Relaxed crystal structures

Li2Sn2S3 (C2/m), relaxed in r2SCAN+rVV10:
{"group": "C2/m", "cell": {"a": 6.792, "b": 11.929, "c": 8.648, "beta": 102.49}, "sites": [["Li", "8j", 0.7807, 0.1472, 0.9135], ["Sn", "8j", 0.1437, 0.3436, 0.3629], ["S", "4i", 0.4577, 0, 0.1905], ["S", "8j", 0.9206, 0.1901, 0.1998]]}
